Relaxed crystal structures

CsCdPO4 (I-4), relaxed in r2SCAN+rVV10:
{"group": "I-4", "cell": {"a": 5.868, "c": 8.14}, "sites": [["P", "2a", 0, 0, 0], ["Cd", "2c", 0, 0.5, 0.25], ["Cs", "2d", 0, 0.5, 0.75], ["O", "8g", 0.0765, 0.2026, 0.1068]]}

LiCdPO4 (I-4), relaxed in r2SCAN+rVV10:
{"group": "I-4", "cell": {"a": 4.689, "c": 7.219}, "sites": [["P", "2a", 0, 0, 0], ["Cd", "2b", 0, 0, 0.5], ["Li", "2c", 0, 0.5, 0.25], ["O", "8g", 0.1742, 0.2054, 0.123]]}

LiCdPO4 (I-4), relaxed in r2SCAN+rVV10:
{"group": "I-4", "cell": {"a": 4.25, "c": 9.766}, "sites": [["P", "2a", 0, 0, 0], ["Li", "2b", 0, 0, 0.5], ["Cd", "2c", 0, 0.5, 0.25], ["O", "8g", 0.2089, 0.211, 0.0914]]}

NaCdPO4 (Fdd2), relaxed in r2SCAN+rVV10:
{"group": "Fdd2", "cell": {"a": 5.542, "b": 19.537, "c": 9.36}, "sites": [["P", "8a", 0, 0, 0], ["Cd", "8a", 0, 0, 0.3065], ["Na", "8a", 0, 0, 0.6729], ["O", "16b", 0.1437, 0.0482, 0.099], ["O", "16b", 0.82, 0.0378, 0.9003]]}

NaCdPO4 (Fdd2), relaxed in r2SCAN+rVV10:
{"group": "Fdd2", "cell": {"a": 5.836, "b": 12.097, "c": 9.631}, "sites": [["P", "8a", 0, 0, 0], ["Cd", "8a", 0, 0, 0.3176], ["Na", "8a", 0, 0, 0.6836], ["O", "16b", 0.8619, 0.0755, 0.1007], ["O", "16b", 0.1649, 0.0658, 0.9071]]}

CdP2O6 (C2/c), relaxed in r2SCAN+rVV10:
{"group": "I2/a", "cell": {"a": 9.639, "b": 4.349, "c": 11.567, "beta": 99.29}, "sites": [["Cd", "4e", 0.25, 1.1214, 0], ["P", "8f", 0.0099, 0.3332, 0.1685], ["O", "8f", 0.9951, 0.1857, 0.2936], ["O", "8f", 0.1517, 0.2639, 0.1412], ["O", "8f", 0.8841, 0.2732, 0.0783]]}

CsCdPO4 (P63), relaxed in r2SCAN+rVV10:
{"group": "P6_3", "cell": {"a": 5.552, "c": 9.346}, "sites": [["Cs", "2a", 0, 0, 0.245], ["P", "2b", "1/3", "2/3", 0.0506], ["Cd", "2b", "1/3", "2/3", 0.449], ["O", "2b", "1/3", "2/3", 0.2147], ["O", "6c", 0.5989, 0.6737, -0.0053]]}

RbCdPO4 (P63), relaxed in r2SCAN+rVV10:
{"group": "P6_3", "cell": {"a": 5.408, "c": 9.166}, "sites": [["Rb", "2a", 0, 0, 0.245], ["P", "2b", "1/3", "2/3", 0.0506], ["Cd", "2b", "1/3", "2/3", 0.4549], ["O", "2b", "1/3", "2/3", 0.2177], ["O", "6c", 0.617, 0.698, -0.0061]]}

CsCdPO4 (P63), relaxed in r2SCAN:
{"group": "P6_3", "cell": {"a": 5.6, "c": 9.396}, "sites": [["Cs", "2a", 0, 0, 0.245], ["P", "2b", "1/3", "2/3", 0.0509], ["Cd", "2b", "1/3", "2/3", 0.4476], ["O", "2b", "1/3", "2/3", 0.2142], ["O", "6c", 0.5937, 0.6673, -0.0045]]}

CsCdPO4 (P31c), relaxed in r2SCAN+rVV10:
{"group": "P31c", "cell": {"a": 5.553, "c": 9.343}, "sites": [["Cs", "2a", 0, 0, 0.245], ["P", "2b", "1/3", "2/3", 0.0507], ["Cd", "2b", "1/3", "2/3", 0.4491], ["O", "2b", "1/3", "2/3", 0.2149], ["O", "6c", 0.5989, 0.6738, -0.0051]]}
